Relaxed structures from a DFT study of an O vacancy holding one H in amorphous InGaZnO4 (cooled at 3 K/ps)

They can include metastable forms and reference structures, such as a clean host or a free molecule. Learned potentials proposed many of the starting structures, and made any amorphous part.

A periodic cell (24 Ga, 1 H, 24 In, 95 O and 24 Zn atoms, charge -1), relaxed in HSE06:
168
Lattice="12.899 0 0 0 12.899 0 0 0 12.899" pbc="T T T"
O 11.254 3.451 0.068
O 5.516 6.621 0.228
O 1.764 2.938 0.334
O 5.188 3.828 0.288
O 7.841 4.528 0.312
O 2.515 7.648 0.412
O 10.887 8.663 0.383
O 8.035 8.213 0.507
O 8.652 11 0.748
O 0.208 5.331 0.882
Ga 9.596 7.397 0.871
Zn 2.053 0.961 1.084
Ga 5.156 1.063 1.146
O 6.879 1.602 1.096
Ga 6.256 5.122 1.09
Zn 1.411 9.314 1.114
Zn 3.514 3.582 1.248
In 4.44 8.351 1.192
In 8.441 0.177 1.367
In 9.758 4.394 1.401
Zn 10.367 10.217 1.4
In 12.878 3.35 1.485
O 5.108 12.104 1.452
O 3.11 10.046 1.56
Ga 11.57 0.234 1.741
H 0.329 8.373 1.79
In 1.682 6.37 1.866
Zn 7.572 9.578 1.95
O 3.696 1.766 1.992
O 0.175 1.316 2.108
O 10.109 1.221 2.212
O 9.551 6.389 2.422
O 2.864 4.814 2.503
Ga 3.671 11.501 2.459
O 11.279 11.491 2.504
O 5.807 9.086 2.656
O 2.171 12.521 2.725
O 11.397 4.008 2.826
O 6.078 5.488 2.861
O 3.342 7.49 2.898
O 8.616 3.707 2.994
O 9.298 9.414 2.975
O 8.043 12.109 3.202
Ga 1.078 0.769 3.711
O 5.666 1.453 3.74
O 0.806 6.89 3.736
Zn 10.104 2.444 3.756
In 7.954 5.564 3.786
Zn 11.969 5.572 3.768
Ga 1.943 8.469 3.84
Zn 7.169 2.632 3.911
In 4.09 5.724 3.925
Zn 6.319 12.531 4.011
O 1.995 2.255 4.122
Zn 10.059 8.073 4.093
In 9.772 11.229 4.07
O 4.586 11.32 4.096
Ga 3.916 1.993 4.182
Ga 5.004 9.42 4.28
In 0.288 10.459 4.473
O 12.751 12.623 4.569
O 4.131 3.708 4.884
O 8.639 1.952 5.049
O 11.294 6.888 5.023
O 3.349 8.937 5.005
O 11.169 9.902 5.011
O 8.476 7.08 5.071
O 11.41 2.126 5.251
O 7.257 4.188 5.26
Zn 1.95 3.775 5.425
O 0.043 4.569 5.351
O 6.297 9.263 5.545
O 5.194 6.326 5.595
Zn 3.354 11.935 5.594
O 2.422 5.746 5.731
O 3.626 0.908 5.778
O 6.997 12.391 5.843
O 9.986 12.479 5.803
Ga 11.64 0.42 5.88
Zn 5.573 4.289 6.026
In 0.45 6.589 5.982
Zn 6.75 7.444 6.048
O 1.588 11.217 6.134
Ga 8.427 0.547 6.181
Ga 11.711 3.6 6.252
Zn 9.868 6.52 6.358
O 0.612 8.599 6.403
O 10.137 4.58 6.526
Zn 8.462 3.422 6.551
Zn 11.596 9.231 6.809
In 2.522 9.367 6.911
In 6.269 10.821 6.887
O 4.18 10.867 7.014
O 1.868 2.905 7.243
In 3.759 6.038 7.245
Ga 3.106 1.563 7.436
O 12.49 0.519 7.483
O 7.953 1.607 7.653
O 7.437 7.035 7.823
O 10.368 7.866 7.783
O 5.34 4.747 7.871
O 3.613 7.92 7.936
O 0.002 6.105 8.029
O 11.889 10.671 8.037
In 0.798 11.84 8.03
O 11.942 3.365 8.098
O 7.785 10.242 8.17
O 4.634 2.147 8.303
O 8.438 4.15 8.524
Zn 10.434 4.607 8.55
Zn 6.217 1.082 8.599
In 0.972 4.316 8.604
O 2.715 0.156 8.674
O 5.782 12.114 8.724
In 8.606 8.401 8.777
O 2.209 10.418 8.778
Ga 3.98 11.376 8.841
Zn 11.769 1.556 8.914
O 2.95 4.965 8.893
In 6.79 5.552 9.153
Zn 11.767 7.207 9.178
Ga 4.323 3.706 9.269
Ga 8.526 2.508 9.374
O 5.096 9.812 9.439
Ga 4.235 8.222 9.626
O 9.951 1.37 9.684
Ga 6.76 10.616 9.695
Ga 11.342 10.698 9.765
O 10.767 5.628 10.144
O 7.169 1.62 10.282
O 5.341 6.954 10.313
O 11.476 8.889 10.287
O 0.099 11.62 10.269
O 3.079 2.745 10.502
O 5.732 4.161 10.458
O 7.984 6.453 10.648
O 2.696 8.375 10.64
O 7.833 9.16 10.558
O 9.862 11.357 10.56
Zn 8.573 0.031 10.716
O 12.472 1.573 10.707
O 0.505 4.244 10.657
In 1.866 10.326 10.83
O 3.614 11.536 10.812
In 3.222 0.743 10.853
O 9.022 3.476 11.094
O 7.063 11.63 11.209
Ga 9.197 5.291 11.252
O 0.192 7.083 11.505
Ga 0.057 0.052 11.585
Ga 1.983 3.74 11.576
In 10.621 1.883 11.73
Zn 4.769 5.379 11.668
Ga 2.05 7.014 11.664
O 2.835 5.369 11.827
In 6.711 7.841 11.799
Zn 8.69 10.419 11.833
In 12.092 5.255 11.902
Ga 12.179 8.637 11.976
O 4.821 0.712 12.204
In 7.109 2.703 12.15
O 1.757 0.134 12.251
In 5.237 11.462 12.286
O 8.858 1.032 12.389
O 0.579 9.889 12.354
O 5.411 9.41 12.533
O 10.175 5.937 12.721
O 11.611 0.118 12.818

A periodic cell (24 Ga, 24 In, 96 O and 24 Zn atoms), relaxed in r2SCAN:
168
Lattice="12.899 0 0 0 12.899 0 0 0 12.899" pbc="T T T"
O 11.228 3.416 0.028
O 5.205 3.832 0.237
O 7.851 4.617 0.235
O 5.442 6.632 0.2
O 1.78 2.894 0.301
O 2.234 7.79 0.545
O 8.038 8.143 0.535
O 10.986 8.606 0.528
O 8.651 10.969 0.735
O 0.209 5.269 0.815
Ga 9.622 7.374 0.91
Ga 6.257 5.156 1.035
Zn 2.067 0.901 1.06
O 6.907 1.699 1.109
In 4.4 8.383 1.134
Zn 3.548 3.502 1.166
Zn 1.451 9.626 1.192
O 3.288 10.279 1.164
In 8.417 0.183 1.331
Ga 5.214 1.081 1.266
In 12.862 3.284 1.444
In 9.761 4.357 1.373
Zn 10.346 10.201 1.413
O 5.287 12.134 1.587
Ga 11.556 0.186 1.735
In 1.771 6.174 1.789
Zn 7.54 9.551 1.913
O 3.667 1.736 2.016
O 0.184 1.253 2.066
O 10.11 1.209 2.182
Ga 3.724 11.513 2.428
O 2.95 4.682 2.499
O 9.617 6.363 2.464
O 11.283 11.45 2.539
O 5.772 9.087 2.622
O 2.19 12.491 2.736
O 11.4 3.965 2.805
O 6.125 5.466 2.819
O 3.438 7.373 2.833
O 8.611 3.672 2.958
O 9.25 9.395 2.971
O 1.157 9.58 3.085
O 8.02 12.125 3.169
O 0.77 6.784 3.557
Ga 1.079 0.763 3.692
O 5.64 1.434 3.673
Zn 10.096 2.42 3.731
Zn 11.944 5.561 3.707
Zn 7.157 2.595 3.849
In 7.989 5.531 3.782
In 4.216 5.638 3.871
Ga 2.039 8.15 3.874
Zn 6.278 12.488 3.946
Ga 3.878 1.991 4.138
O 1.952 2.278 4.099
Zn 10.026 8.034 4.06
In 9.694 11.221 4.064
O 4.549 11.268 4.097
Ga 4.993 9.38 4.265
In 0.132 10.538 4.585
O 12.708 12.662 4.558
O 4.119 3.685 4.905
O 8.617 1.924 5.007
O 11.278 6.869 5.009
O 3.328 8.871 4.98
O 11.083 9.871 5.018
O 8.466 7.075 5.061
O 11.375 2.135 5.242
O 7.225 4.148 5.217
O 0.02 4.572 5.335
Zn 1.928 3.808 5.384
O 6.272 9.227 5.54
O 5.199 6.3 5.598
Zn 3.331 11.938 5.555
O 3.597 0.906 5.741
O 2.375 5.812 5.675
O 6.963 12.35 5.782
O 9.959 12.458 5.809
Ga 11.592 0.441 5.887
In 0.374 6.589 5.968
Zn 6.748 7.421 6.041
O 0.628 8.67 6.034
Ga 8.38 0.524 6.147
Zn 5.575 4.231 6.056
O 1.551 11.216 6.077
Ga 11.681 3.611 6.238
Zn 9.829 6.512 6.366
Zn 8.439 3.391 6.509
O 10.097 4.575 6.503
Zn 11.5 9.197 6.797
In 2.495 9.366 6.881
In 6.237 10.799 6.881
O 4.125 10.856 6.983
O 1.853 2.936 7.204
In 3.728 6.033 7.213
Ga 3.066 1.567 7.4
O 12.458 0.513 7.486
O 7.9 1.592 7.611
O 7.477 7.01 7.79
O 10.372 7.849 7.776
O 5.316 4.735 7.868
O 0.024 6.193 8.033
O 3.487 7.895 7.969
O 11.923 10.594 8.022
In 0.794 11.85 8.044
O 11.923 3.4 8.091
O 7.761 10.228 8.174
O 4.595 2.135 8.285
Zn 6.175 1.063 8.546
O 8.389 4.134 8.475
Zn 10.364 4.601 8.543
O 2.663 0.157 8.641
In 0.958 4.344 8.576
O 5.748 12.101 8.687
In 8.604 8.389 8.806
O 2.172 10.391 8.789
Ga 3.947 11.36 8.828
Zn 11.753 1.584 8.903
O 2.942 4.979 8.912
In 6.785 5.549 9.128
Zn 11.731 7.195 9.223
Ga 8.482 2.497 9.337
Ga 4.313 3.699 9.257
O 5.067 9.786 9.387
O 9.926 1.378 9.634
Ga 4.184 8.214 9.635
Ga 6.719 10.608 9.701
Ga 11.301 10.694 9.738
O 10.717 5.611 10.132
O 7.113 1.597 10.233
O 5.316 6.939 10.284
O 11.362 8.894 10.318
O 0.064 11.591 10.271
O 3.107 2.775 10.539
O 5.728 4.155 10.461
O 9.816 11.391 10.501
O 0.513 4.251 10.631
O 7.991 6.479 10.611
O 7.825 9.18 10.575
Zn 8.487 0.029 10.657
O 12.452 1.566 10.699
O 2.728 8.431 10.77
O 3.626 11.556 10.787
In 3.223 0.756 10.877
In 1.85 10.38 10.899
O 8.957 3.46 11.065
O 7.001 11.638 11.213
Ga 9.123 5.273 11.308
O 0.131 7.104 11.445
Ga 0.016 0.039 11.58
Ga 1.982 3.784 11.581
Zn 4.72 5.41 11.611
In 10.567 1.846 11.7
Ga 1.968 7.093 11.745
In 6.726 7.824 11.791
Zn 8.665 10.474 11.809
In 12.057 5.231 11.854
O 2.788 5.448 11.951
Ga 12.125 8.649 11.984
In 7.018 2.728 12.094
O 1.729 0.059 12.237
O 4.756 0.692 12.325
O 8.8 0.993 12.339
O 0.512 9.899 12.438
In 5.185 11.446 12.378
O 5.465 9.391 12.507
O 10.183 5.936 12.721
O 11.561 0.068 12.805

A periodic cell (24 Ga, 1 H, 24 In, 95 O and 24 Zn atoms, charge +1), relaxed in r2SCAN:
168
Lattice="12.899 0 0 0 12.899 0 0 0 12.899" pbc="T T T"
O 5.474 6.591 0.192
O 1.743 2.972 0.272
O 5.147 3.787 0.287
O 2.323 7.824 0.593
O 8.088 7.984 0.589
O 10.995 8.568 0.572
O 8.565 10.936 0.708
Zn 2.022 1.052 0.856
Ga 6.343 5.075 0.901
O 0.201 5.318 0.891
Ga 9.702 7.257 0.981
O 6.915 1.641 1.077
In 8.486 0.195 1.24
Zn 3.504 3.454 1.185
In 9.696 3.777 1.186
In 4.369 8.402 1.205
Ga 5.232 1.089 1.444
Zn 10.287 10.178 1.39
In 0.006 3.34 1.526
Zn 1.297 9.697 1.536
O 3.154 10.168 1.549
O 5.164 12.129 1.452
Ga 11.575 0.304 1.619
In 1.865 6.169 1.744
O 3.538 1.61 1.927
Zn 7.559 9.466 1.85
O 0.319 1.196 2.021
O 10.166 1.464 2
O 11.095 11.616 2.372
O 2.889 4.593 2.546
O 5.845 8.978 2.615
Ga 3.799 11.507 2.557
O 6.256 5.388 2.695
O 9.801 6.525 2.679
O 11.349 3.9 2.82
O 8.586 3.691 2.89
O 3.458 7.205 2.934
O 9.195 9.506 3.002
H 0.209 7.756 3.158
O 8.122 12.361 3.159
O 0.698 6.951 3.4
O 5.572 1.468 3.534
O 2.43 12.348 3.468
Zn 11.467 5.605 3.627
Ga 1.101 0.718 3.714
In 4.41 5.473 3.739
In 8.072 5.543 3.745
Zn 10.148 2.415 3.768
Zn 7.169 2.594 3.81
In 9.739 11.313 4.027
Zn 6.398 12.555 3.985
O 1.946 2.262 4.124
Zn 9.942 8.128 4.108
O 4.842 11.307 4.105
Ga 3.842 1.962 4.244
Ga 5.192 9.428 4.258
In 0.321 10.406 4.254
Ga 2.367 7.65 4.428
O 12.666 12.614 4.459
O 4.111 3.688 4.949
O 3.525 9.001 4.915
O 11.138 9.892 4.934
O 8.643 1.956 4.962
O 11.246 6.904 5.041
O 8.441 7.067 5.081
O 7.207 4.147 5.152
O 11.404 2.14 5.292
Zn 1.866 3.797 5.367
O 0.047 4.607 5.436
Zn 3.252 11.966 5.41
O 2.354 6.04 5.511
O 5.195 6.282 5.542
O 1.059 8.466 5.649
O 6.421 9.257 5.579
Ga 11.673 0.409 5.845
O 3.673 0.917 5.815
O 7.034 12.435 5.81
O 10.007 12.465 5.83
Zn 5.61 4.248 6.09
In 0.181 6.618 6.066
Zn 6.73 7.41 6.051
O 1.494 11.137 6.062
Ga 8.468 0.583 6.157
Ga 11.644 3.647 6.273
Zn 9.768 6.54 6.444
Zn 8.434 3.466 6.499
O 10.075 4.615 6.482
In 2.612 9.447 6.829
Zn 11.074 9.535 6.773
In 6.25 10.876 6.856
O 4.141 10.983 6.933
In 3.707 6.065 7.14
O 1.881 2.988 7.211
O 12.57 0.509 7.421
Ga 3.071 1.589 7.432
O 7.928 1.676 7.573
O 7.472 6.992 7.801
O 10.315 7.98 7.761
O 5.284 4.781 7.873
O 3.545 7.932 7.91
In 0.815 11.798 8.016
O 11.87 3.443 8.133
O -0.001 6.273 8.099
O 11.894 10.616 8.052
O 7.78 10.277 8.166
O 4.588 2.156 8.351
Zn 6.217 1.121 8.498
O 8.357 4.182 8.463
In 0.907 4.375 8.588
O 2.688 0.18 8.672
O 5.77 12.16 8.684
Zn 11.757 1.551 8.786
Zn 10.346 4.588 8.79
O 2.891 5.055 8.836
In 8.538 8.412 8.809
O 2.236 10.409 8.803
Ga 3.965 11.411 8.803
Ga 4.244 3.761 9.229
In 6.771 5.549 9.16
Ga 8.569 2.522 9.303
Zn 11.695 7.306 9.26
O 5.082 9.829 9.35
O 9.933 1.257 9.515
Ga 4.193 8.255 9.598
Ga 6.727 10.661 9.668
Ga 11.347 10.7 9.793
O 7.176 1.671 10.19
O 10.725 5.845 10.216
O 5.313 6.981 10.276
O 0.132 11.554 10.271
O 11.451 8.943 10.403
O 12.55 1.563 10.54
O 3.042 2.845 10.501
O 5.631 4.161 10.483
O 9.852 11.382 10.527
Zn 8.581 0.058 10.621
O 0.465 4.328 10.636
O 7.787 9.186 10.586
O 7.936 6.418 10.698
In 3.317 0.82 10.783
O 9.491 3.537 10.753
O 2.756 8.464 10.764
O 3.705 11.596 10.815
In 1.912 10.412 10.962
O 7.06 11.696 11.167
Ga 9.069 5.212 11.402
Ga 0.103 0.075 11.477
In 10.684 1.85 11.549
Ga 1.941 3.854 11.556
Zn 4.679 5.502 11.577
O 0.167 7.14 11.579
Ga 1.995 7.166 11.785
In 6.722 7.846 11.837
Zn 8.683 10.479 11.78
In 12.027 5.289 11.909
In 6.521 2.518 12.002
O 2.773 5.491 11.971
O 1.814 0.083 12.142
Ga 12.201 8.706 12.078
O 4.927 0.907 12.198
O 8.915 1.036 12.29
In 5.285 11.525 12.309
O 5.462 9.437 12.589
O 0.609 9.922 12.575
O 11.664 0.141 12.707
O 11.387 3.323 12.895
O 7.833 4.336 12.88
O 10.124 5.722 12.897

A periodic cell (24 Ga, 1 H, 24 In, 95 O and 24 Zn atoms, charge +1), relaxed in HSE06:
168
Lattice="12.899 0 0 0 12.899 0 0 0 12.899" pbc="T T T"
O 11.391 3.327 0.01
O 7.891 4.334 0.043
O 10.15 5.72 0.051
O 1.756 2.988 0.244
O 5.529 6.577 0.188
O 5.186 3.79 0.267
O 2.454 7.74 0.544
O 8.124 8.011 0.566
O 11.019 8.564 0.604
O 8.588 10.941 0.697
Zn 2.055 1.09 0.86
Ga 6.383 5.066 0.907
O 0.247 5.308 0.901
O 6.885 1.572 0.998
Ga 9.714 7.26 1.009
Zn 3.514 3.492 1.133
In 8.501 0.187 1.225
In 9.732 3.789 1.24
In 4.383 8.415 1.204
Zn 10.293 10.183 1.399
O 5.085 12.156 1.413
In 0.021 3.349 1.52
Ga 11.575 0.323 1.614
Ga 5.269 1.087 1.608
Zn 1.24 9.837 1.616
O 3.13 10.128 1.611
In 1.883 6.2 1.76
Zn 7.573 9.469 1.843
O 3.569 1.676 1.944
O 0.319 1.215 2.012
O 10.16 1.465 2.002
O 11.093 11.64 2.372
O 2.931 4.628 2.505
O 5.849 8.995 2.611
Ga 3.789 11.491 2.56
O 6.28 5.364 2.702
O 9.768 6.516 2.706
O 11.365 3.898 2.819
O 8.598 3.676 2.921
O 3.493 7.213 2.96
O 9.202 9.523 3.016
O 8.127 12.357 3.141
H 0.227 7.798 3.174
O 0.761 7.024 3.393
O 2.456 12.407 3.443
O 5.581 1.446 3.551
Ga 1.089 0.729 3.704
In 4.431 5.476 3.722
Zn 11.384 5.563 3.714
Zn 10.142 2.404 3.788
In 8.07 5.502 3.799
Zn 7.176 2.587 3.851
In 9.752 11.328 4.02
Zn 6.425 12.516 4.014
O 1.908 2.287 4.101
Zn 9.906 8.117 4.109
O 4.848 11.305 4.094
Ga 3.796 1.976 4.213
Ga 5.186 9.424 4.254
In 0.298 10.416 4.294
Ga 2.382 7.662 4.433
O 12.677 12.624 4.471
O 4.091 3.688 4.919
O 3.518 9.025 4.915
O 8.636 1.92 4.977
O 11.269 6.954 5.045
O 11.142 9.934 4.957
O 8.426 7.057 5.092
O 7.157 4.112 5.171
O 11.415 2.135 5.297
Zn 1.822 3.788 5.376
Zn 3.247 11.974 5.405
O 0.025 4.63 5.459
O 2.34 6.063 5.526
O 5.182 6.27 5.534
O 6.391 9.25 5.593
O 1.066 8.482 5.668
Ga 11.675 0.413 5.848
O 3.621 0.936 5.785
O 7.047 12.403 5.832
O 10.009 12.47 5.825
Zn 5.557 4.219 6.103
O 10.009 4.61 6.096
In 0.196 6.638 6.065
Zn 6.717 7.399 6.059
O 1.492 11.145 6.062
Ga 8.466 0.566 6.179
Ga 11.583 3.675 6.245
Zn 9.784 6.518 6.436
Zn 8.444 3.459 6.481
In 2.613 9.454 6.827
Zn 11.068 9.536 6.788
In 6.225 10.865 6.864
O 4.132 10.992 6.934
In 3.712 6.085 7.126
O 1.821 2.967 7.212
O 12.547 0.487 7.438
Ga 3.05 1.6 7.415
O 7.917 1.665 7.582
O 7.452 6.993 7.823
O 10.292 7.975 7.767
O 5.296 4.817 7.88
O 3.563 7.943 7.894
In 0.803 11.785 8.007
O 11.788 3.486 8.106
O 12.887 6.282 8.087
O 11.905 10.598 8.076
O 7.755 10.287 8.163
O 4.592 2.199 8.26
O 8.454 4.181 8.433
Zn 6.189 1.122 8.512
In 0.882 4.394 8.564
O 2.691 0.186 8.656
O 5.746 12.159 8.692
Zn 11.752 1.568 8.781
O 2.874 5.036 8.764
In 8.512 8.434 8.77
O 2.218 10.413 8.784
Ga 3.949 11.403 8.806
Zn 10.389 4.51 9.052
Ga 4.233 3.77 9.196
In 6.798 5.529 9.164
Ga 8.562 2.51 9.283
Zn 11.692 7.31 9.274
O 5.074 9.83 9.343
O 9.932 1.276 9.525
Ga 4.202 8.248 9.587
Ga 6.711 10.659 9.669
Ga 11.373 10.683 9.82
O 7.18 1.685 10.188
O 10.76 5.9 10.305
O 5.325 6.992 10.278
O 0.147 11.55 10.293
O 3.02 2.823 10.436
O 11.528 8.944 10.438
O 12.53 1.557 10.539
O 5.621 4.14 10.453
O 9.855 11.346 10.51
Zn 8.61 0.041 10.623
O 0.442 4.325 10.613
O 7.781 9.163 10.562
In 3.264 0.797 10.739
O 7.908 6.354 10.743
O 2.733 8.439 10.71
O 9.522 3.566 10.752
O 3.653 11.56 10.81
In 1.896 10.365 10.946
O 7.058 11.683 11.16
Ga 0.11 0.082 11.482
Ga 1.934 3.832 11.502
Ga 9.028 5.188 11.518
In 10.69 1.858 11.565
Zn 4.719 5.503 11.573
O 0.211 7.129 11.643
Ga 2.043 7.126 11.761
In 6.728 7.85 11.838
Zn 8.672 10.461 11.768
In 12.05 5.304 11.943
O 2.801 5.447 11.863
In 6.391 2.45 11.962
O 1.811 0.128 12.148
O 4.889 0.872 12.054
Ga 12.242 8.688 12.123
O 8.962 0.994 12.285
In 5.261 11.556 12.275
O 5.468 9.46 12.591
O 0.648 9.907 12.609
O 11.681 0.147 12.711

A periodic cell (24 Ga, 1 H, 24 In, 95 O and 24 Zn atoms, charge +1), relaxed in r2SCAN:
168
Lattice="12.899 0 0 0 12.899 0 0 0 12.899" pbc="T T T"
O 11.276 3.41 0.032
O 5.252 3.82 0.185
O 7.911 4.595 0.178
O 5.452 6.627 0.212
O 1.822 2.881 0.264
O 8.064 8.157 0.516
O 2.267 7.794 0.581
O 10.999 8.599 0.574
O 8.56 11.001 0.716
O 0.282 5.28 0.764
Ga 9.632 7.354 0.899
Ga 6.318 5.139 0.962
Zn 2.09 0.907 1.057
O 6.895 1.696 1.137
Zn 3.587 3.493 1.1
Ga 5.2 1.067 1.185
In 4.354 8.358 1.205
In 8.404 0.213 1.318
Zn 10.179 10.149 1.336
In 0.046 3.332 1.446
In 9.829 4.349 1.371
Zn 1.323 9.595 1.481
O 3.157 10.101 1.55
O 5.207 12.112 1.481
Ga 11.557 0.355 1.602
In 1.814 6.186 1.811
Zn 7.498 9.534 1.887
O 0.207 1.276 2.029
O 3.707 1.741 2.002
O 10.097 1.225 2.183
O 11.223 11.513 2.326
O 2.949 4.611 2.467
O 9.646 6.374 2.467
Ga 3.745 11.524 2.477
O 5.792 9.044 2.625
H 12.068 11.069 2.566
O 2.216 12.518 2.717
O 11.474 3.999 2.813
O 6.236 5.379 2.755
O 3.469 7.232 2.941
O 8.677 3.658 2.951
O 9.222 9.429 2.969
O 8.031 12.167 3.162
O 0.716 6.868 3.443
Ga 1.056 0.722 3.687
Zn 10.147 2.433 3.744
In 4.377 5.494 3.742
Zn 12.039 5.618 3.687
O 5.651 1.467 3.753
Zn 7.201 2.587 3.831
In 8.06 5.509 3.78
Zn 6.311 12.549 4.008
Ga 3.859 1.978 4.122
O 1.929 2.255 4.055
Zn 10.024 8.041 4.053
In 9.587 11.19 4.149
O 4.637 11.331 4.116
Ga 5.043 9.417 4.249
Ga 2.228 7.595 4.387
In 0.358 10.232 4.403
O 12.695 12.558 4.461
O 4.04 3.691 4.933
O 3.383 8.969 4.91
O 8.666 1.935 5.016
O 11.247 6.857 5.036
O 8.458 7.086 5.036
O 11.067 9.853 4.979
O 11.453 2.109 5.212
O 7.214 4.14 5.192
Zn 1.901 3.767 5.346
O 0.07 4.604 5.405
O 5.189 6.27 5.534
O 6.316 9.234 5.532
Zn 3.317 11.929 5.546
O 2.318 6.074 5.599
O 3.56 0.898 5.722
Ga 11.671 0.381 5.815
O 0.954 8.498 5.755
O 7.11 12.281 5.774
O 10.001 12.443 5.832
Zn 5.568 4.192 6.05
Zn 6.725 7.405 6.004
In 0.168 6.613 6.14
O 1.549 11.146 6.063
Ga 8.442 0.546 6.175
Ga 11.689 3.592 6.217
Zn 9.759 6.527 6.398
Zn 8.445 3.416 6.495
O 10.117 4.585 6.482
Zn 11.043 9.473 6.825
In 2.591 9.389 6.871
In 6.263 10.798 6.878
O 4.157 10.893 6.987
In 3.733 6.052 7.148
O 1.849 2.942 7.175
O 12.504 0.476 7.436
Ga 3.059 1.564 7.386
O 7.893 1.611 7.6
O 7.491 6.957 7.739
O 5.305 4.759 7.835
O 10.311 7.906 7.798
O 3.557 7.906 7.948
In 0.803 11.8 8.021
O 11.918 3.387 8.073
O 12.862 6.202 8.146
O 11.893 10.58 8.068
O 4.599 2.157 8.236
O 7.776 10.186 8.173
O 8.403 4.151 8.446
Zn 6.168 1.083 8.547
Zn 10.388 4.616 8.54
O 2.681 0.159 8.642
In 0.942 4.314 8.581
O 5.769 12.113 8.678
Zn 11.753 1.543 8.831
O 2.917 4.998 8.815
O 2.19 10.384 8.802
Ga 3.954 11.377 8.837
In 8.527 8.314 8.87
In 6.783 5.535 9.113
Ga 4.295 3.723 9.207
Ga 8.497 2.51 9.301
Zn 11.68 7.263 9.293
O 5.068 9.81 9.412
O 9.929 1.365 9.591
Ga 4.186 8.229 9.64
Ga 6.732 10.629 9.675
Ga 11.313 10.701 9.801
O 10.709 5.639 10.133
O 7.134 1.617 10.213
O 5.33 6.962 10.286
O 0.088 11.572 10.294
O 5.712 4.169 10.412
O 11.369 8.921 10.404
O 3.085 2.804 10.476
O 9.821 11.413 10.525
Zn 8.522 0.062 10.642
O 12.473 1.587 10.618
O 0.513 4.261 10.625
O 7.997 6.508 10.589
O 7.782 9.196 10.599
In 3.229 0.788 10.847
O 2.731 8.437 10.774
O 3.628 11.575 10.801
O 9.009 3.471 11.009
In 1.858 10.378 10.952
O 7.028 11.673 11.177
Ga 9.117 5.284 11.306
Ga 0.05 0.088 11.527
O 0.151 7.131 11.476
In 10.585 1.907 11.628
Ga 1.991 3.806 11.563
Zn 4.734 5.418 11.583
In 12.073 5.256 11.844
Ga 1.986 7.109 11.779
In 6.684 7.855 11.813
Zn 8.651 10.493 11.787
O 2.813 5.459 11.914
In 7.049 2.687 12.083
Ga 12.176 8.675 12.056
O 1.747 0.086 12.22
O 4.825 0.754 12.235
O 8.808 1.053 12.333
In 5.233 11.473 12.298
O 5.404 9.413 12.569
O 0.565 9.899 12.564
O 11.551 0.125 12.711
O 10.201 5.93 12.719
